Relaxed point defects in Zn2Mo3O8 (P63mc)

Each is one defect in a periodic cell, named by the atoms that it adds and removes. Nearby atoms may have rearranged, and its site needn't be the most stable one. Unless it was free, the lattice is the bulk crystal's, which may come from another functional.

Zn in place of one O atom (Mo18O47Zn13, charge +1, atomic moments summing to 0.9 μB), loosely relaxed in r2SCAN:
78
Lattice="0 0 9.9279 8.6424 4.9897 0 0 9.9794 0" pbc="T T T"
Zn 5.791 6.639 0.154
Zn 0.004 6.681 0.153
Zn 2.864 11.631 0.153
O 2.877 3.322 1.305
O 1.441 5.833 1.309
O 4.334 5.818 1.306
O 7.24 5.803 1.329
O 5.773 8.309 1.308
O 0.005 8.353 1.331
O 1.417 10.795 1.334
O 4.316 10.808 1.306
O 7.206 10.821 1.305
O 0.004 3.336 1.405
O 2.892 8.312 1.404
O 5.758 13.302 1.406
Mo 0.004 1.486 2.496
Mo 1.624 4.271 2.459
Mo 4.136 4.259 2.457
Mo 2.892 6.44 2.458
Mo 1.291 9.236 2.495
Mo 4.512 9.248 2.459
Mo 7.024 9.261 2.457
Mo 5.757 11.429 2.458
Mo 7.358 14.225 2.498
O 1.337 2.551 3.616
O 0.002 4.868 3.608
O 5.773 4.87 3.616
O 4.219 7.545 3.607
O 7.314 7.538 3.618
O 1.545 7.551 3.62
O 2.879 9.859 3.618
O 4.431 12.536 3.61
O 7.105 12.54 3.615
O 2.885 4.99 3.871
O 5.765 9.979 3.871
Zn 0.003 6.626 4.456
Zn 5.741 6.667 4.456
Zn 2.907 11.657 4.456
Zn 0.003 0.002 4.774
Zn 5.714 3.298 5.144
Zn 0.001 3.384 5.143
Zn 2.931 8.288 5.144
O 0.003 1.564 6.096
O 1.357 9.198 6.097
O 7.288 14.186 6.097
O 1.443 4.163 6.282
O 4.319 4.158 6.284
O 2.887 6.65 6.285
O 4.328 9.146 6.282
O 7.204 9.152 6.285
O 5.761 11.639 6.283
O 2.88 1.662 6.395
O 0.002 6.658 6.395
O 5.768 6.65 6.395
Mo 2.881 3.536 7.444
Mo 1.625 5.719 7.444
Mo 4.145 5.715 7.447
Mo 5.767 8.525 7.444
Mo 4.503 10.704 7.443
Mo 7.023 10.709 7.446
Mo 7.389 5.714 7.463
Mo 0.002 8.529 7.463
Mo 1.259 10.705 7.465
O 1.526 2.438 8.571
O 0.002 5.127 8.588
O 5.771 5.092 8.573
O 1.351 7.438 8.573
O 4.442 7.416 8.587
O 7.118 7.428 8.574
O 2.876 10.08 8.571
O 4.205 12.406 8.589
O 7.295 12.43 8.572
O 2.882 4.989 8.856
O 0.002 9.979 8.876
O 5.763 9.979 8.856
Zn 0.002 3.343 9.398
Zn 5.751 3.319 9.4
Zn 2.897 8.308 9.398
